Relaxed surfaces of KRb3Te2O6 (P-3)

Miller indices refer to the conventional cell with roughly a = 6.4 Å, c = 7.2 Å. A slab's termination, or an adsorbate's site, needn't be the most stable one. Unless it was free, the lattice is the bulk crystal's, which may come from another functional.

A (0001) slab (4 K, 24 O, 12 Rb and 8 Te atoms), relaxed in r2SCAN+rVV10:
48
Lattice="6.3835 0 0 0 11.0566 0 0 0 30.345" pbc="T T F"
K 6.365 10.971 8.046
Te 3.176 9.095 8.873
Te 6.328 3.723 8.975
O 2.244 10.663 9.246
O 5.959 1.951 9.445
O 4.856 9.479 9.592
O 1.441 4.038 10.009
O 5.074 4.591 10.023
O 2.482 7.981 10.17
Rb 3.287 2.023 10.488
Rb 6.249 7.148 10.703
Rb 0.143 10.956 11.427
Rb 3.075 5.604 11.554
Rb 0.011 3.504 12.533
Rb 3.241 9.39 12.51
O 4.672 0.889 13.237
O 1.833 1.152 13.19
O 3.49 3.491 13.347
O 0.432 8.925 13.302
O 0.96 6.097 13.353
O 4.644 7.07 13.425
Te 3.309 1.811 14.112
Te 6.304 7.38 14.207
K 3.054 5.541 15.183
K 0.137 11.044 15.162
Te 3.271 9.205 16.138
Te 6.266 3.718 16.233
O 4.931 9.515 16.92
O 6.085 2.037 16.998
O 2.76 7.66 17.043
O 2.232 10.488 16.992
O 4.903 4.639 17.108
O 1.359 4.377 17.155
Rb 3.18 2.025 17.812
Rb 6.335 7.195 17.835
Rb 0.117 10.981 18.791
Rb 3.049 5.629 18.918
Rb 3.326 9.436 19.642
Rb 6.288 3.505 19.857
O 0.71 8.604 20.175
O 4.501 0.937 20.322
O 1.75 1.49 20.336
O 4.719 7.106 20.753
O 3.616 3.577 20.9
O 0.947 5.922 21.098
Te 3.248 1.806 21.37
Te 0.016 7.49 21.472
K 3.21 5.614 22.299

A (01-11) slab (6 K, 36 O, 18 Rb and 12 Te atoms), relaxed in r2SCAN+rVV10 with the first 26 atoms held:
72
Lattice="9.6392 0 0 4.2275 12.0468 0 0 0 29.0697" pbc="T T F"
Rb 6.933 0.95 12.34
Rb 9.047 6.973 12.34
O 11.446 5.677 12.917
O 13.559 11.7 12.917
Rb 9.712 3.357 13.264
Rb 11.826 9.38 13.264
Te 3.506 5.535 13.657
Te 5.62 11.558 13.657
O 7.424 5.393 13.963
O 9.537 11.416 13.963
O 1.518 1.155 14.517
K 4.227 1.899 14.535
O 3.631 7.178 14.517
K 6.341 7.922 14.535
O 6.937 2.643 14.553
O 9.051 8.667 14.553
O 3.145 4.429 15.107
O 5.259 10.452 15.107
Te 7.062 4.287 15.413
Te 9.176 10.31 15.413
Rb 8.382 0.441 15.806
Rb 10.496 6.465 15.806
O 8.762 4.145 16.153
O 10.876 10.168 16.153
Rb 1.522 2.849 16.73
Rb 3.635 8.872 16.73
Rb 6.9 11.015 7.97
O 7.253 4.123 8.589
O 9.077 9.66 8.67
Rb 5.649 1.826 8.965
Rb 7.474 7.163 8.972
Te 10.88 9.654 9.149
Te 8.934 3.687 9.231
O 5.35 9.669 9.615
O 3.451 3.617 9.785
O 2.618 0.831 9.866
O 11.064 11.369 9.87
K 9.524 0.007 10.246
O 9.288 5.236 10.198
K 2.281 6.025 10.194
O 4.847 6.888 10.256
O 8.445 2.511 10.603
O 10.806 8.631 10.701
Te 2.824 2.336 10.958
Te 4.998 8.549 11.064
Rb 6.086 4.559 11.29
Rb 8.383 10.71 11.4
O 4.446 1.912 11.778
O 6.71 8.387 11.781
O 3.858 1.435 17.288
O 6.123 7.909 17.291
Rb 6.414 11.158 17.67
Rb 4.483 5.263 17.78
Te 5.571 1.273 18.005
Te 7.745 7.485 18.111
O 9.402 1.19 18.369
O 11.763 7.31 18.466
O 5.722 2.934 18.813
K 10.684 9.815 18.823
K 8.288 3.797 18.876
O 10.92 4.586 18.871
O 7.951 8.991 19.204
O 3.732 10.499 19.2
O 7.118 6.205 19.285
O 5.219 0.153 19.455
Te 11.274 6.134 19.839
Te 9.328 0.168 19.921
Rb 3.095 2.658 20.097
Rb 4.919 7.995 20.105
O 1.492 0.161 20.4
O 3.316 5.698 20.481
Rb 7.896 10.854 21.1

A (11-22) slab (5 K, 30 O, 15 Rb and 10 Te atoms), relaxed in r2SCAN+rVV10 with the first 30 atoms held:
60
Lattice="9.6392 0 0 0 11.0566 0 0 0 30.2199" pbc="T T F"
O 9.043 4.853 12.406
Rb 6.933 0 12.718
O 4.535 1.419 12.704
K 2.114 5.528 12.718
O 9.332 9.638 12.733
O 4.824 6.204 13.031
Rb 6.268 3.686 13.306
Te 1.393 9.214 13.356
O 5.31 8.962 13.581
O 1.031 7.623 14.248
Rb 0.073 1.843 14.522
Te 4.949 7.371 14.473
O 1.518 10.381 14.798
K 4.227 0 15.11
O 1.807 4.109 15.125
Rb 9.047 5.528 15.11
O 6.648 6.947 15.095
O 6.937 0.676 15.422
Te 3.506 3.686 15.747
Rb 8.382 9.214 15.698
O 7.423 3.434 15.972
O 3.145 2.095 16.639
Te 7.062 1.843 16.864
Rb 2.187 7.371 16.914
O 3.631 4.853 17.189
Rb 1.522 0 17.502
O 8.762 1.419 17.487
K 6.341 5.528 17.502
O 3.92 9.638 17.516
O 9.051 6.204 17.814
O 4.969 10.175 8.407
Te 6.591 9.336 8.649
Rb 5.333 1.675 9.609
O 6.105 7.897 9.737
O 7.255 10.478 9.979
Rb 4.942 5.529 10.211
K 0.058 0.083 10.446
O 7.062 3.929 10.537
O 2.583 0.807 10.743
Te 8.85 3.676 10.966
Rb 4.162 9.568 11.02
O 3.323 3.566 11.26
O 8.722 2.075 11.905
Te 2.851 1.997 12.14
Rb 7.623 7.403 12.064
Te 5.604 9.059 18.08
Rb 0.832 3.653 18.156
O 9.372 8.982 18.315
O 5.132 7.49 18.96
Rb 4.293 1.489 19.2
Te 9.244 7.38 19.254
O 5.872 10.25 19.477
O 1.393 7.128 19.683
K 8.397 10.974 19.774
Rb 3.513 5.528 20.009
O 1.2 0.578 20.241
O 2.35 3.159 20.483
Rb 3.122 9.382 20.611
Te 1.864 1.72 21.571
O 3.486 0.882 21.812

A (10-12) slab (4 K, 24 O, 12 Rb and 8 Te atoms), relaxed in r2SCAN+rVV10:
48
Lattice="6.3835 0 0 0 13.2065 0 0 0 27.5153" pbc="T T F"
Te 6.276 7.523 8.05
Rb 2.96 0.455 8.284
O 4.991 8.724 8.609
O 0.234 1.211 8.741
O 1.344 8.131 9.035
O 5.763 6.066 9.086
Rb 3.025 10.295 9.208
K 0.091 3.737 9.414
O 4.819 12.492 9.976
Te 6.335 0.297 10.34
Rb 3.328 6.815 10.339
O 1.346 12.276 10.254
Rb 6.309 9.732 10.942
Te 3.242 2.837 11.152
O 2.029 4.244 11.181
O 4.821 3.723 11.557
O 3.569 9.82 11.858
Rb 0.024 6.029 12.03
K 3.244 12.486 12.334
O 2.86 2.017 12.769
O 1.525 8.125 12.937
O 4.298 7.402 13.213
Te 3.163 8.867 13.396
Rb 0.027 2.329 13.526
Rb 3.165 4.892 13.989
Te 0.029 11.561 14.119
O 5.277 13.026 14.303
O 1.667 12.303 14.578
O 0.332 5.204 14.746
K 6.331 7.942 15.181
Rb 3.167 1.192 15.485
O 6.006 10.608 15.657
O 4.755 3.499 15.958
O 1.162 2.977 16.334
Te 6.334 4.385 16.363
Rb 3.266 10.696 16.574
Rb 6.247 0.406 17.176
Te 3.241 6.924 17.176
O 1.846 8.152 17.261
O 4.756 7.936 17.539
K 3.101 3.484 18.101
Rb 0.167 10.133 18.307
O 3.813 1.156 18.43
O 1.848 12.297 18.48
O 2.958 6.01 18.775
O 4.584 11.704 18.906
Rb 0.231 6.767 19.232
Te 3.299 12.905 19.465

A (10-12) slab (4 K, 24 O, 12 Rb and 8 Te atoms), relaxed in r2SCAN+rVV10:
48
Lattice="6.3835 0 0 0 13.2065 0 0 0 28.4715" pbc="T T F"
Rb 0.012 11.897 8.153
Te 0.101 7.756 8.453
O 5.509 9.33 8.638
O 1.68 8.323 9.235
O 0.171 1.298 9.408
K 6.319 3.937 9.803
O 5.82 6.679 9.829
Rb 3.272 10.49 9.751
O 1.397 12.254 10.737
O 5.008 12.439 10.652
Rb 3.226 6.787 10.94
Te 0.077 0.34 10.996
Te 3.151 2.852 11.524
Rb 0.042 9.66 11.452
O 1.881 4.218 11.598
O 4.681 3.845 11.922
O 3.644 9.721 12.341
Rb 6.361 6.009 12.641
K 3.28 12.503 12.75
O 2.848 2.052 13.175
O 1.507 8.147 13.419
O 4.231 7.331 13.796
Te 3.159 8.846 13.906
Rb 0.006 2.463 13.96
Rb 3.186 4.759 14.511
Te 0.033 11.581 14.565
O 5.344 13.097 14.676
O 1.684 12.281 15.052
O 0.343 5.17 15.297
K 6.295 7.925 15.721
Rb 3.214 1.212 15.831
O 5.932 10.707 16.131
O 4.894 3.376 16.55
O 1.311 3.004 16.874
Te 0.04 4.369 16.948
Rb 3.149 10.768 17.02
Rb 6.35 0.434 17.532
Te 3.115 6.881 17.475
O 1.795 8.174 17.735
O 4.568 7.989 17.82
O 3.755 0.543 18.643
K 3.256 3.284 18.669
Rb 6.303 9.937 18.721
O 3.021 5.924 19.064
O 1.511 12.105 19.237
O 4.066 11.098 19.833
Te 3.091 12.672 20.019
Rb 3.18 8.531 20.319

A (0001) slab (6 K, 36 O, 18 Rb and 12 Te atoms), relaxed in r2SCAN+rVV10 with the first 30 atoms held:
72
Lattice="6.3835 0 0 0 11.0566 0 0 0 37.5674" pbc="T T F"
Te 3.192 1.843 14.21
Te 0 7.371 14.21
K 0 0 15.172
K 3.192 5.528 15.172
Te 0 3.686 16.135
Te 3.192 9.214 16.135
O 5.954 2.095 16.996
O 1.592 4.109 16.996
O 5.22 4.853 16.996
O 2.763 7.623 16.996
O 4.784 9.638 16.996
O 2.029 10.381 16.996
Rb 3.192 1.843 17.896
Rb 0 7.371 17.896
Rb 0 0 18.784
Rb 3.192 5.528 18.784
Rb 0 3.686 19.671
Rb 3.192 9.214 19.671
O 4.355 0.676 20.571
O 1.599 1.419 20.571
O 3.621 3.434 20.571
O 1.163 6.204 20.571
O 4.791 6.947 20.571
O 0.429 8.962 20.571
Te 3.192 1.843 21.432
Te 0 7.371 21.432
K 0 0 22.395
K 3.192 5.528 22.395
Te 0 3.686 23.357
Te 3.192 9.214 23.357
K 0.011 10.961 8.113
Te 3.174 9.121 8.914
Te 6.348 3.7 8.977
O 2.2 10.621 9.434
O 5.913 1.949 9.471
O 4.855 9.504 9.63
O 1.47 3.97 10.011
O 5.125 4.629 10.008
O 2.544 7.886 10.128
Rb 3.286 1.983 10.586
Rb 6.271 7.183 10.698
Rb 3.106 5.559 11.541
Rb 0.068 11.018 11.525
Rb 6.356 3.595 12.525
Rb 3.226 9.308 12.514
O 4.457 0.783 13.335
O 1.652 1.31 13.311
O 0.473 8.936 13.314
O 3.533 3.473 13.393
O 1.086 6.124 13.367
O 4.751 7.014 13.387
O 6.042 2.055 24.174
O 5.119 4.745 24.232
O 4.824 9.571 24.18
O 2.106 10.461 24.2
O 1.54 4.218 24.256
O 2.719 7.649 24.254
Rb 3.22 1.933 25.043
Rb 6.349 7.276 25.053
Rb 3.124 5.567 26.042
Rb 0.085 11.026 26.027
Rb 3.305 9.402 26.869
Rb 6.29 3.545 26.982
O 0.647 8.699 27.439
O 4.45 0.899 27.559
O 1.722 1.558 27.557
O 4.72 7.081 27.938
O 3.662 3.579 28.097
O 0.992 5.964 28.133
Te 3.227 1.828 28.59
Te 0.018 7.464 28.653
K 3.181 5.623 29.454
